Relaxed point defects in KSmP2S6 (P21)

Each is one defect in a periodic cell, named by the atoms that it adds and removes. Nearby atoms may have rearranged, and its site needn't be the most stable one. Unless it was free, the lattice is the bulk crystal's, which may come from another functional.

Sm in place of one S atom (K6P12S35Sm7, charge +3), relaxed in r2SCAN:
60
Lattice="6.5476 7.4413 -0.0121 6.07 0 10.0192 7.0251 -7.4413 -10.0434" pbc="T T T"
S 7.534 -5.566 -7.472
S 12.773 -1.672 -7.256
Sm 8.598 -3.015 -7.097
P 11.484 -0.183 -6.98
S 11.17 0.43 -5.152
K 12.152 -3.944 -4.86
K 14.585 -0.105 -4.803
K 7.998 0.464 -4.796
K 5.164 -3.772 -4.675
S 8.29 -4.232 -4.603
P 9.303 -3.038 -3.237
P 8.523 3.611 -2.822
S 6.097 -1.432 -2.561
S 12.536 -1.593 -2.432
S 7.116 2.239 -2.445
S 10.186 -4.273 -1.789
P 7.842 -2.059 -1.825
S 2.764 -0.766 -1.692
S 10.194 3.096 -1.724
P 14.247 -2.215 -1.633
P 7.772 5.326 -1.645
S 15.688 -0.764 -1.542
S 9.206 -0.548 -1.476
S 12.048 -6.712 -0.101
S 7.467 -3.127 -0.093
S 12.342 0.639 -0.098
Sm 1.946 1.473 -0.057
Sm 4.72 -2.087 0.02
S 5.569 0.796 -0.037
Sm 4.738 5.343 0.026
Sm 11.1 -2.107 0.06
Sm 15.066 1.647 0.078
Sm 8.344 1.732 0.099
S 13.822 -3.226 0.161
S 7.461 4.553 0.225
P 11.96 1.569 1.686
S 3.759 2.987 1.717
S 10.477 2.969 1.662
P 11.771 -5.953 1.759
S 10.395 -4.468 1.849
S 2.857 -0.721 1.8
P 5.301 1.517 1.841
S 15.884 -0.667 1.856
S 9.413 -0.577 1.874
S 13.653 2.261 2.49
S 5.882 -1.577 2.63
S 6.964 2.251 2.638
S 12.267 -1.658 2.822
P 4.456 -0.205 2.973
P 11.021 -0.003 2.988
S 4.17 0.351 4.832
S 10.79 0.655 4.806
K 7.638 -0.076 5.035
K 11.497 3.867 5.024
S 14.773 4.147 5.31
S 8.378 4.247 5.38
P 8.137 3.574 7.204
S 6.848 2.05 7.418
S 12.13 5.998 7.587
S 9.763 3.114 8.366

Sm in place of one S atom (K6P12S35Sm7, charge +5), relaxed in r2SCAN:
60
Lattice="6.5476 7.4413 -0.0121 6.07 0 10.0192 7.0251 -7.4413 -10.0434" pbc="T T T"
Sm 8.367 -2.791 -7.613
S 7.615 -5.458 -7.474
S 13.062 -1.62 -7.449
P 11.719 -0.23 -6.966
K 12.071 -3.738 -5.157
S 11.478 0.269 -5.094
S 8.984 -2.855 -4.883
K 14.728 -0.125 -4.892
K 8.191 0.449 -4.945
K 5.259 -3.863 -4.731
P 8.485 3.714 -3.11
P 8.717 -3.628 -3.04
S 7.501 -5.193 -2.785
S 7.061 2.344 -2.749
S 6.085 -1.432 -2.621
S 10.476 -4.006 -2.047
S 10.115 3.191 -1.96
S 2.714 -0.654 -1.903
P 7.735 5.416 -1.884
P 7.826 -1.982 -1.84
S 9.271 -0.551 -1.778
S 15.378 -0.888 -1.464
S 12.309 0.15 -0.396
S 5.5 0.882 -0.303
Sm 15.466 1.733 -0.316
S 13.233 -3.175 -0.225
Sm 4.676 -1.994 -0.169
Sm 1.874 1.492 -0.19
Sm 8.259 1.814 -0.227
S 12.015 -6.552 -0.118
S 7.672 -2.925 -0.014
Sm 17.91 -1.951 -0.039
P 13.982 -1.249 0
S 7.499 4.607 -0.012
Sm 10.54 -2.165 0.26
S 10.696 2.828 1.128
P 12.058 1.388 1.442
S 3.692 3.13 1.425
S 2.81 -0.616 1.587
P 5.247 1.647 1.559
P 11.843 -5.907 1.826
S 10.333 -4.552 1.94
S 16.101 -0.601 1.9
S 9.214 -0.303 1.859
S 13.818 1.959 2.095
S 6.912 2.368 2.345
S 5.812 -1.453 2.403
P 4.412 -0.049 2.744
S 11.935 -1.713 2.795
P 10.938 0.087 2.88
S 4.166 0.535 4.599
S 10.866 0.868 4.65
K 7.615 -0.029 4.775
K 11.551 4.022 4.788
S 14.818 4.24 5.034
S 8.331 4.163 5.145
P 8.216 3.178 6.787
S 6.693 2.026 7.189
S 12.044 6.103 7.452
S 9.65 3.071 8.129

Sm in place of one S atom (K6P12S35Sm7, charge -1), loosely relaxed in r2SCAN:
60
Lattice="6.5476 7.4413 -0.0121 6.07 0 10.0192 7.0251 -7.4413 -10.0434" pbc="T T T"
S 10.359 -3.567 -8.515
S 7.574 -4.809 -7.759
S 12.906 -1.369 -7.344
P 11.657 0.15 -7.066
K 12.051 -3.846 -5.313
S 11.281 0.663 -5.217
K 5.449 -3.753 -4.989
K 7.94 0.102 -4.96
S 8.866 -3.351 -4.833
K 14.675 -0.175 -4.742
P 8.532 -3.946 -2.979
P 8.643 3.628 -2.906
S 12.523 -2.039 -2.748
S 5.972 -1.673 -2.652
S 13.619 2.133 -2.698
S 7.228 2.227 -2.652
S 9.132 -0.719 -1.968
S 10.112 -4.566 -1.85
P 7.72 -2.196 -1.88
S 10.249 3.009 -1.761
S 2.901 -0.794 -1.677
P 7.876 5.364 -1.742
P 14.129 -2.484 -1.604
S 15.573 -0.915 -1.418
Sm 10.832 -2.132 -0.283
S 5.883 0.287 -0.169
S 12.415 -6.599 -0.128
Sm 17.882 -1.878 -0.06
S 12.708 -0.28 -0.052
S 7.569 -2.889 0.046
Sm 8.298 1.748 0.016
Sm 14.606 1.702 -0.015
Sm 4.664 -2.27 0.059
Sm 2.352 1.666 0.107
S 7.45 4.532 0.078
Sm 14.254 -2.07 1.248
P 5.116 1.357 1.433
S 10.368 -4.349 1.542
P 11.9 1.882 1.468
P 11.923 -5.652 1.584
S 9.375 -0.452 1.608
S 16.082 -0.143 1.712
S 2.852 -0.742 1.76
S 10.208 3.115 1.813
S 6.72 2.31 2.301
S 13.546 2.327 2.609
S 5.845 -1.755 2.704
P 11.018 0.163 2.702
P 4.545 -0.233 2.841
S 12.133 -1.576 2.904
S 10.656 0.751 4.554
S 4.228 0.48 4.663
K 7.595 0.04 4.85
K 11.568 3.771 5.054
S 8.444 4.149 5.308
S 15.01 4.247 5.27
P 8.259 3.548 7.182
S 12.289 6.079 7.421
S 7.11 1.933 7.47
S 10 3.206 8.231

Sm in place of one S atom (K6P12S35Sm7, charge +2, atomic moments summing to 0.6 μB), loosely relaxed in r2SCAN:
60
Lattice="6.5476 7.4413 -0.0121 6.07 0 10.0192 7.0251 -7.4413 -10.0434" pbc="T T T"
S 7.523 -5.28 -7.36
S 12.842 -1.569 -7.368
Sm 8.72 -2.725 -7.309
P 11.251 -0.399 -6.93
S 10.147 -1.472 -5.409
K 14.655 -0.105 -4.981
K 12.232 -3.811 -4.942
K 5.298 -3.757 -4.765
K 7.842 0.486 -4.756
P 8.702 -3.688 -3.108
P 8.616 3.678 -2.863
S 13.887 2.249 -2.785
S 12.621 -1.488 -2.558
S 6.067 -1.445 -2.523
S 7.166 2.348 -2.469
S 10.289 -4.218 -1.816
P 7.814 -2.1 -1.786
P 14.337 -2.124 -1.774
S 10.272 3.129 -1.778
S 2.845 -0.665 -1.713
S 15.809 -0.724 -1.72
S 9.245 -0.626 -1.691
P 7.881 5.408 -1.698
Sm 14.994 1.764 -0.194
S 12.264 -6.595 -0.08
S 12.264 0.656 -0.142
S 5.655 0.805 -0.083
Sm 1.959 1.604 -0.07
S 13.862 -3.095 0.025
Sm 11.111 -2.072 -0.038
Sm 4.731 -2.035 0.041
Sm 8.445 1.724 0.008
S 7.509 -2.933 0.073
S 7.582 4.609 0.164
S 15.978 -0.583 1.447
S 10.506 2.997 1.649
S 3.852 3.082 1.608
S 10.398 -4.382 1.697
P 11.972 1.568 1.656
P 11.794 -5.867 1.799
S 2.861 -0.573 1.777
S 9.409 -0.555 1.798
P 5.366 1.609 1.758
S 13.694 2.191 2.432
S 7.05 2.3 2.546
S 5.836 -1.486 2.682
S 12.247 -1.643 2.791
P 4.459 -0.046 2.944
P 11.009 0.013 2.933
S 4.159 0.589 4.78
S 10.733 0.659 4.755
K 7.624 -0.018 4.997
K 11.581 3.844 4.993
S 14.887 4.17 5.257
S 8.472 4.253 5.271
P 8.209 3.626 7.114
S 6.901 2.122 7.353
S 12.249 6.071 7.5
S 9.823 3.181 8.293
Sm 10.94 5.475 9.958

Sm in place of one S atom (K6P12S35Sm7, charge +4, atomic moments summing to 0.6 μB), relaxed in r2SCAN:
60
Lattice="6.5476 7.4413 -0.0121 6.07 0 10.0192 7.0251 -7.4413 -10.0434" pbc="T T T"
S 7.531 -5.535 -7.443
Sm 8.603 -2.963 -7.252
S 12.78 -1.672 -7.283
P 11.495 -0.189 -6.985
S 11.146 0.375 -5.148
K 12.184 -3.938 -4.917
K 14.604 -0.155 -4.856
K 7.969 0.509 -4.808
K 5.168 -3.803 -4.711
S 8.423 -4.141 -4.647
P 9.168 -3.24 -3.016
P 8.532 3.61 -2.827
S 6.098 -1.467 -2.554
S 12.515 -1.587 -2.434
S 7.111 2.253 -2.433
S 10.261 -4.389 -1.781
P 14.242 -2.212 -1.667
P 7.797 -2.035 -1.726
S 2.789 -0.761 -1.706
S 10.202 3.089 -1.727
P 7.793 5.334 -1.658
S 15.674 -0.757 -1.555
S 9.225 -0.578 -1.533
S 12.06 -6.693 -0.083
S 12.327 0.652 -0.088
Sm 1.965 1.465 -0.07
S 7.483 -3.091 -0.005
S 5.569 0.775 -0.042
Sm 4.766 5.345 -0.005
S 13.8 -3.238 0.123
Sm 4.664 -2.097 0.065
Sm 11.129 -2.07 0.103
Sm 15.041 1.604 0.136
Sm 8.338 1.746 0.086
S 7.495 4.571 0.219
P 11.944 1.585 1.7
S 3.768 2.998 1.693
S 10.457 2.974 1.688
P 11.774 -5.937 1.777
S 2.838 -0.698 1.821
S 15.904 -0.643 1.81
P 5.307 1.516 1.828
S 10.389 -4.459 1.861
S 9.413 -0.569 1.864
S 13.643 2.273 2.5
S 5.859 -1.572 2.648
S 6.972 2.254 2.616
S 12.274 -1.637 2.831
P 4.449 -0.184 2.985
P 11.008 0.013 2.997
S 4.168 0.388 4.839
S 10.771 0.653 4.815
K 7.626 -0.08 5.035
K 11.493 3.879 5.048
S 14.78 4.131 5.302
S 8.373 4.22 5.355
P 8.131 3.562 7.182
S 6.835 2.047 7.415
S 12.151 6.015 7.58
S 9.757 3.118 8.35

Sm in place of one S atom (K6P12S35Sm7, charge -2, atomic moments summing to 0.5 μB), relaxed in r2SCAN:
60
Lattice="6.5476 7.4413 -0.0121 6.07 0 10.0192 7.0251 -7.4413 -10.0434" pbc="T T T"
S 10.299 -3.631 -8.508
S 7.522 -5.061 -7.611
S 12.799 -1.5 -7.388
P 11.549 0.021 -7.128
S 11.236 0.56 -5.265
K 12.109 -3.847 -5.145
K 5.466 -3.852 -5.007
K 7.982 0.189 -4.983
S 8.913 -3.289 -4.887
K 14.607 -0.204 -4.88
P 8.582 -3.913 -3.038
P 8.661 3.638 -2.896
S 13.696 2.134 -2.768
S 6.008 -1.687 -2.675
S 7.251 2.234 -2.65
S 12.657 -1.92 -2.65
S 9.179 -0.699 -1.986
S 10.198 -4.515 -1.947
P 7.773 -2.177 -1.91
S 15.791 -0.686 -1.797
S 2.896 -0.795 -1.665
S 10.262 3.016 -1.74
P 7.862 5.368 -1.748
P 14.334 -2.219 -1.504
Sm 10.913 -2.168 -0.271
S 5.929 0.268 -0.171
S 12.364 -6.689 -0.144
Sm 17.746 -1.923 -0.108
Sm 14.745 1.641 -0.092
S 7.606 -2.938 -0.007
Sm 8.323 1.765 0.039
Sm 4.709 -2.28 0.058
S 12.885 -0.329 0.08
Sm 2.334 1.653 0.122
S 7.377 4.543 0.054
Sm 14.058 -2.335 1.441
P 5.114 1.354 1.4
P 11.813 1.869 1.424
S 10.398 -4.4 1.526
P 11.884 -5.784 1.587
S 9.388 -0.454 1.59
S 2.852 -0.771 1.746
S 15.924 -0.254 1.726
S 10.169 3.174 1.837
S 6.693 2.32 2.297
S 13.507 2.39 2.474
S 5.86 -1.72 2.711
P 4.531 -0.219 2.826
P 10.957 0.215 2.764
S 12.09 -1.47 3.138
S 4.178 0.501 4.64
S 10.519 0.897 4.569
K 7.531 0.101 4.949
K 11.566 3.81 5.049
S 8.423 4.124 5.326
S 15.048 4.252 5.279
P 8.249 3.665 7.25
S 12.297 6.084 7.38
S 7.043 2.089 7.611
S 10.018 3.2 8.235

P in place of one K atom (K5P13S36Sm6, charge +2), loosely relaxed in r2SCAN:
60
Lattice="6.5476 7.4413 -0.0121 6.07 0 10.0192 7.0251 -7.4413 -10.0434" pbc="T T T"
S 10.405 -1.024 -7.885
S 7.665 -5.185 -7.516
P 11.752 0.046 -6.862
S 13.629 -0.948 -6.769
P 14.468 0.797 -5.821
S 10.04 -6.877 -5.606
S 11.274 0.86 -5.169
K 12.067 -3.578 -5.015
K 8.148 0.019 -4.995
K 5.491 -3.456 -4.933
S 8.924 -3.141 -4.714
P 8.634 -3.777 -2.87
P 8.572 3.535 -2.892
S 7.25 2.06 -2.595
S 13.814 2.226 -2.648
S 6.079 -1.456 -2.453
S 12.616 -1.485 -2.514
P 14.344 -2.131 -1.775
S 2.7 -0.83 -1.799
P 7.717 5.251 -1.756
S 10.262 -4.305 -1.723
P 7.798 -2.102 -1.655
S 15.789 -0.674 -1.67
S 10.203 3.071 -1.72
S 9.275 -0.692 -1.627
Sm 1.997 1.629 -0.284
S 12.203 0.729 -0.159
S 12.315 -6.797 -0.082
Sm 4.684 -2.164 -0.055
S 5.596 0.671 -0.074
Sm 14.884 1.739 -0.113
Sm 11.285 -2.051 -0.005
Sm 8.409 1.612 0.034
S 14.112 -3.028 0.069
S 7.307 4.442 0.098
S 7.449 -2.937 0.194
S 2.691 -0.681 1.379
S 3.822 3.036 1.582
P 11.921 -5.88 1.675
S 10.494 -4.47 1.671
P 11.903 1.544 1.692
P 5.211 1.555 1.721
S 10.422 2.962 1.691
S 9.43 -0.647 1.784
S 13.644 2.161 2.467
S 12.461 -1.579 2.588
S 6.886 2.11 2.633
P 4.071 -0.123 2.722
P 11.085 -0.147 2.897
S 5.439 -1.519 2.98
S 10.84 0.401 4.769
K 7.723 -0.126 4.985
K 11.536 3.532 5.079
S 8.437 4.32 5.169
S 14.917 4.109 5.269
P 8.154 3.671 6.981
S 6.817 2.18 7.236
S 12.106 5.95 7.424
S 9.824 3.104 8.075
Sm 10.661 5.251 9.794

P in place of one K atom (K5P13S36Sm6, charge +4), loosely relaxed in r2SCAN:
60
Lattice="6.5476 7.4413 -0.0121 6.07 0 10.0192 7.0251 -7.4413 -10.0434" pbc="T T T"
Sm 11.837 -1.942 -10.005
S 7.615 -5.006 -7.639
S 13.172 -1.489 -7.332
P 11.836 -0.069 -7.128
K 12.152 -3.711 -5.125
S 11.676 0.694 -5.119
K 5.389 -3.435 -5.019
K 8.049 -0.054 -4.998
S 8.926 -3.328 -4.828
P 13.668 0.396 -4.214
P 8.632 -3.91 -3.002
P 8.617 3.626 -2.951
S 12.826 -1.126 -2.907
S 13.583 2.079 -2.74
S 7.336 2.103 -2.646
S 6.034 -1.502 -2.466
S 10.155 -4.496 -1.784
P 14.456 -1.967 -1.842
S 10.296 3.144 -1.841
P 7.72 -2.261 -1.74
S 9.277 -0.923 -1.736
P 7.777 5.296 -1.726
S 2.696 -0.713 -1.629
S 15.89 -0.553 -1.628
S 12.217 -6.608 -0.155
S 5.752 0.806 -0.151
Sm 1.832 1.809 -0.158
S 13.771 -2.781 -0.112
S 12.062 0.679 -0.115
Sm 8.652 1.573 -0.145
Sm 4.608 -2.182 0.002
S 7.419 -3.119 0.098
Sm 14.91 1.553 0.136
S 7.462 4.379 0.089
Sm 10.932 -2.179 0.234
P 5.599 2.013 1.389
S 2.809 -0.629 1.648
P 11.987 -5.752 1.686
P 11.796 1.535 1.73
S 3.934 3.045 1.693
S 10.358 2.993 1.686
S 10.342 -4.529 1.8
S 9.256 -0.595 1.841
S 16.112 -0.591 2.085
S 13.523 2.148 2.531
S 7.133 2.283 2.529
S 12.303 -1.567 2.626
S 5.701 -1.63 2.731
P 10.941 -0.121 2.954
P 4.123 -0.535 3.128
S 3.913 0.5 4.713
S 10.688 0.43 4.815
K 7.529 -0.077 5.083
K 11.603 3.541 5.097
S 14.895 4.216 5.212
S 8.575 4.462 5.218
P 8.264 3.778 7.011
S 6.895 2.319 7.244
S 12.136 5.98 7.526
S 9.804 3.294 8.306

P in place of one K atom (K5P13S36Sm6, charge -2), loosely relaxed in r2SCAN:
60
Lattice="6.5476 7.4413 -0.0121 6.07 0 10.0192 7.0251 -7.4413 -10.0434" pbc="T T T"
Sm 8.571 -5.805 -9.761
S 12.777 -1.479 -7.501
P 11.502 0.066 -7.275
S 7.942 -5.645 -6.9
P 15.204 0.331 -5.587
S 11.138 0.617 -5.418
K 5.658 -3.853 -5.142
K 12.107 -3.587 -5.105
K 8.061 0.018 -5.086
S 10.424 -6.603 -4.88
S 8.948 -3.024 -4.763
P 8.628 -3.772 -2.975
P 8.727 3.715 -2.913
S 7.415 2.199 -2.767
S 13.86 2.178 -2.776
S 6.035 -1.493 -2.58
S 12.532 -1.542 -2.494
S 10.244 -4.28 -1.823
P 7.744 -2.132 -1.767
P 14.246 -2.197 -1.715
S 15.731 -0.812 -1.713
S 9.217 -0.702 -1.696
S 10.311 3.195 -1.718
P 7.746 5.303 -1.698
S 2.59 -0.651 -1.524
S 11.964 -6.856 -0.304
S 5.786 0.728 -0.196
S 12.2 0.727 -0.155
Sm 15.012 1.623 -0.146
Sm 8.473 1.686 -0.057
S 7.437 -3.001 0.049
Sm 11.138 -2.084 0.004
Sm 17.664 -2.125 0
Sm 4.736 -1.986 0.067
S 7.378 4.396 0.095
S 13.88 -2.999 0.159
P 11.883 -5.705 1.449
S 10.226 -4.387 1.537
S 9.372 -0.551 1.741
S 15.894 -0.546 1.675
P 5.394 1.52 1.663
P 11.899 1.586 1.671
S 3.912 2.912 1.694
S 10.437 3.02 1.66
S 2.964 -0.67 1.905
S 7.096 2.205 2.486
S 13.615 2.212 2.46
S 6.035 -1.604 2.573
S 12.303 -1.556 2.663
P 10.998 -0.052 2.884
P 4.666 -0.131 2.958
S 10.731 0.61 4.722
K 11.654 3.756 4.918
K 7.59 0.068 5.075
S 8.595 -3.03 5.309
S 8.473 4.127 5.363
P 8.084 3.526 7.188
S 6.666 2.131 7.428
S 12.105 5.849 7.439
S 9.61 2.991 8.451

P in place of one K atom (K5P13S36Sm6, charge -4), loosely relaxed in r2SCAN:
60
Lattice="6.5476 7.4413 -0.0121 6.07 0 10.0192 7.0251 -7.4413 -10.0434" pbc="T T T"
Sm 8.694 -5.528 -9.989
S 12.712 -1.646 -7.32
S 7.473 -5.534 -7.241
P 11.402 -0.152 -7.045
S 11.048 0.457 -5.216
K 5.675 -3.975 -4.951
K 11.916 -3.569 -4.926
K 7.982 -0.11 -4.943
S 8.801 -3.202 -4.729
P 14.953 -0.464 -4.345
S 14.248 1.281 -3.217
P 8.398 -3.966 -2.892
P 8.694 3.804 -2.944
S 7.393 2.284 -2.791
P 14.367 -1.595 -2.724
S 6.079 -1.402 -2.524
S 12.356 -1.611 -2.435
P 7.848 -2.094 -1.759
S 10.308 3.279 -1.782
S 10.15 -4.287 -1.735
P 7.756 5.416 -1.718
S 2.646 -0.59 -1.641
S 9.245 -0.556 -1.548
S 15.374 -0.939 -0.994
S 5.742 0.845 -0.213
S 12.178 0.831 -0.164
Sm 15.003 1.624 -0.163
Sm 8.506 1.742 -0.059
S 12.17 -6.778 -0.031
Sm 4.784 -1.922 -0.024
S 7.414 -2.958 0.091
Sm 11.297 -2.18 0.076
Sm 17.661 -2.032 0.061
S 7.414 4.504 0.078
S 13.633 -3.291 0.339
P 5.364 1.661 1.625
S 3.85 3.028 1.648
S 10.461 3.12 1.642
S 10.398 -4.513 1.734
S 2.945 -0.535 1.726
P 11.907 1.653 1.671
P 11.865 -5.959 1.833
S 15.866 -0.599 1.766
S 9.368 -0.476 1.814
S 7.063 2.332 2.428
S 13.625 2.239 2.497
S 5.93 -1.447 2.619
S 12.3 -1.498 2.736
P 4.559 0.005 2.861
P 11.012 0.023 2.914
S 4.362 0.684 4.677
S 10.788 0.737 4.741
K 11.689 3.878 4.92
K 7.649 0.3 5.045
S 8.564 3.743 5.064
S 8.566 -2.94 5.277
P 8.096 3.708 6.988
S 6.696 2.304 7.375
S 12.098 6.01 7.484
S 9.658 3.27 8.284

P in place of one K atom (K5P13S36Sm6, charge +1, atomic moments summing to 0.5 μB), loosely relaxed in r2SCAN:
60
Lattice="6.5476 7.4413 -0.0121 6.07 0 10.0192 7.0251 -7.4413 -10.0434" pbc="T T T"
S 10.375 -0.953 -7.907
S 7.613 -5.015 -7.697
P 11.785 0.083 -6.896
S 13.568 -1.056 -6.722
P 14.569 0.403 -5.423
S 11.24 0.836 -5.186
K 12.077 -3.581 -5.081
K 5.575 -3.555 -5.015
K 8.142 0.017 -5.027
S 8.941 -3.107 -4.72
P 8.647 -3.748 -2.883
P 8.588 3.57 -2.9
S 12.596 -1.455 -2.576
S 7.272 2.082 -2.627
S 13.831 2.254 -2.645
S 6.076 -1.458 -2.483
P 14.34 -2.079 -1.851
S 2.65 -0.78 -1.759
S 15.817 -0.652 -1.774
S 10.267 -4.276 -1.734
P 7.791 -2.09 -1.661
S 10.201 3.1 -1.709
P 7.707 5.264 -1.749
S 9.262 -0.673 -1.623
S 12.214 0.734 -0.172
Sm 1.858 1.709 -0.16
S 12.254 -6.817 -0.083
Sm 4.681 -2.115 -0.052
S 5.62 0.692 -0.061
Sm 14.943 1.711 -0.102
S 14.122 -2.911 0.013
Sm 11.291 -2.053 -0.014
Sm 8.393 1.637 0.035
S 7.283 4.44 0.094
S 7.441 -2.941 0.176
S 2.709 -0.645 1.394
S 10.431 -4.472 1.634
S 3.836 3.043 1.639
P 11.968 -5.805 1.671
P 5.218 1.555 1.748
P 11.904 1.551 1.675
S 10.427 2.973 1.676
S 9.428 -0.633 1.763
S 13.639 2.17 2.46
S 12.438 -1.569 2.587
S 6.91 2.11 2.64
P 4.091 -0.161 2.767
S 5.515 -1.535 2.884
P 11.073 -0.127 2.884
S 3.095 0.11 4.639
S 10.826 0.438 4.752
K 7.708 -0.087 5.011
K 11.57 3.557 5.045
S 8.455 4.179 5.137
S 14.963 4.162 5.271
P 8.138 3.649 6.983
S 6.758 2.207 7.288
S 12.094 5.929 7.407
S 9.771 3.095 8.131
Sm 10.635 5.289 9.834

P in place of one K atom (K5P13S36Sm6, charge -1, atomic moments summing to 0.5 μB), loosely relaxed in r2SCAN:
60
Lattice="6.5476 7.4413 -0.0121 6.07 0 10.0192 7.0251 -7.4413 -10.0434" pbc="T T T"
S 12.772 -1.566 -7.482
S 7.664 -5.497 -7.305
P 11.486 -0.045 -7.205
P 14.979 0.358 -5.71
S 11.197 0.527 -5.346
S 10.159 -6.501 -5.062
K 5.613 -3.82 -5.052
K 12.078 -3.561 -5.047
K 8.081 0.004 -5.029
S 8.912 -3.076 -4.715
P 8.626 -3.788 -2.901
P 8.703 3.649 -2.921
S 7.371 2.161 -2.715
S 13.848 2.18 -2.677
S 6.055 -1.506 -2.518
S 12.554 -1.514 -2.461
S 10.255 -4.3 -1.755
P 14.282 -2.168 -1.714
P 7.765 -2.133 -1.698
S 2.689 -0.716 -1.652
S 15.743 -0.748 -1.68
S 10.295 3.147 -1.724
P 7.775 5.291 -1.739
S 9.243 -0.711 -1.643
S 12.198 -6.778 -0.195
S 5.744 0.716 -0.172
S 12.208 0.719 -0.108
Sm 14.989 1.666 -0.05
Sm 11.189 -2.098 0.049
Sm 17.722 -2.069 -0.033
Sm 1.82 1.628 -0.018
Sm 8.458 1.668 -0.03
S 13.946 -3.062 0.122
S 7.447 -2.974 0.135
Sm 4.72 -2.033 0.066
S 7.409 4.434 0.079
P 11.929 -5.808 1.625
S 3.874 2.944 1.624
S 10.326 -4.421 1.65
S 15.914 -0.559 1.676
P 5.351 1.536 1.667
P 11.89 1.577 1.714
S 10.415 3 1.681
S 2.871 -0.605 1.792
S 9.382 -0.58 1.785
S 7.041 2.207 2.513
S 13.598 2.223 2.514
S 5.891 -1.581 2.651
S 12.346 -1.561 2.686
P 4.523 -0.094 2.923
P 11.015 -0.078 2.922
S 10.752 0.562 4.767
K 7.64 -0.033 5.002
K 11.611 3.705 4.969
S 8.467 4.331 5.284
S 15.098 4.29 5.266
P 8.146 3.637 7.084
S 6.801 2.154 7.294
S 12.143 5.906 7.424
S 9.738 3.09 8.274

P in place of one K atom (K5P13S36Sm6, charge -3, atomic moments summing to 0.5 μB), loosely relaxed in r2SCAN:
60
Lattice="6.5476 7.4413 -0.0121 6.07 0 10.0192 7.0251 -7.4413 -10.0434" pbc="T T T"
Sm 8.704 -5.55 -9.989
Sm 11.609 -2.096 -9.939
S 7.468 -5.511 -7.282
S 12.678 -1.626 -7.303
P 11.362 -0.126 -7.066
S 11 0.526 -5.258
K 11.911 -3.685 -4.993
K 7.95 0.014 -4.956
K 5.714 -3.93 -4.943
S 8.861 -2.994 -4.713
P 14.684 -0.426 -4.466
S 14.152 1.232 -3.391
P 8.429 -3.707 -2.877
P 8.697 3.769 -2.906
P 14.378 -1.668 -2.703
S 7.372 2.272 -2.719
S 12.382 -1.656 -2.492
S 6.074 -1.343 -2.488
S 10.143 -4.219 -1.755
P 7.826 -1.983 -1.693
S 10.308 3.242 -1.743
P 7.77 5.393 -1.691
S 2.66 -0.614 -1.63
S 9.273 -0.538 -1.557
S 15.591 -0.834 -1.256
S 12.237 0.802 -0.177
Sm 15.013 1.665 -0.17
S 12.157 -6.782 -0.051
S 5.714 0.815 -0.145
Sm 4.73 -1.947 0.013
Sm 8.47 1.741 -0.011
S 7.41 -2.93 0.098
Sm 11.372 -2.183 0.088
S 7.434 4.503 0.122
S 13.771 -3.195 0.295
S 10.468 3.072 1.647
S 10.402 -4.495 1.696
S 15.859 -0.592 1.714
P 5.339 1.625 1.694
P 11.93 1.625 1.661
S 3.829 2.998 1.699
P 11.855 -5.953 1.807
S 2.906 -0.569 1.756
S 9.398 -0.503 1.787
S 13.643 2.248 2.472
S 7.04 2.297 2.498
S 5.889 -1.478 2.649
S 12.336 -1.504 2.742
P 4.503 -0.044 2.912
P 11.027 -0.002 2.908
S 4.26 0.595 4.742
S 10.771 0.715 4.73
K 11.724 3.829 4.954
K 7.623 0.198 5.053
S 8.59 3.807 5.088
S 8.567 -3 5.307
P 8.137 3.655 7.004
S 6.716 2.275 7.362
S 12.111 5.976 7.512
S 9.697 3.207 8.286

P in place of one Sm atom (K6P13S36Sm5, charge +2), loosely relaxed in r2SCAN:
60
Lattice="6.5476 7.4413 -0.0121 6.07 0 10.0192 7.0251 -7.4413 -10.0434" pbc="T T T"
S 7.553 -5.316 -7.506
S 12.959 -1.578 -7.324
P 11.566 -0.139 -7.101
S 11.309 0.529 -5.26
K 5.453 -3.63 -5.205
K 8.129 0.026 -5.051
K 12.051 -3.736 -5.033
K 14.682 -0.015 -4.974
S 8.816 -3.333 -4.8
P 8.615 3.645 -2.958
P 8.727 -3.802 -2.905
S 7.266 2.177 -2.703
S 5.999 -1.552 -2.555
S 13.79 2.181 -2.606
S 12.635 -1.516 -2.454
S 10.312 -4.342 -1.821
P 7.702 -2.177 -1.768
S 2.696 -0.691 -1.757
S 10.232 3.124 -1.799
P 7.767 5.323 -1.768
P 14.337 -2.149 -1.609
S 9.175 -0.792 -1.643
S 15.755 -0.729 -1.431
P 14.169 2.048 -0.496
S 12.228 1.097 -0.203
S 12.273 -6.758 -0.147
S 5.612 0.746 -0.141
Sm 8.36 1.701 -0.061
Sm 11.225 -2.19 -0.004
Sm 4.509 -2.067 0.014
Sm 1.937 1.604 -0.02
S 7.347 -3.186 0.07
S 7.536 4.511 0.102
Sm 4.765 5.354 0.081
S 13.97 -3.12 0.155
S 9.483 -0.533 1.597
P 11.897 -5.899 1.662
S 10.496 -4.448 1.665
P 5.331 1.587 1.704
S 3.862 2.999 1.714
S 10.324 3.077 1.698
S 16.025 -0.728 1.82
S 2.822 -0.596 1.804
P 11.896 1.777 1.775
S 12.452 -1.439 2.496
S 7.06 2.207 2.489
S 5.841 -1.578 2.575
S 13.584 2.374 2.567
P 11.064 -0.026 2.81
P 4.501 -0.119 2.891
S 10.757 0.513 4.672
S 4.269 0.457 4.76
K 7.605 -0.015 4.996
K 11.597 3.743 4.986
S 14.962 4.262 5.216
S 8.471 4.318 5.317
P 8.208 3.636 7.14
S 6.822 2.203 7.365
S 12.102 5.936 7.493
S 9.815 3.118 8.29
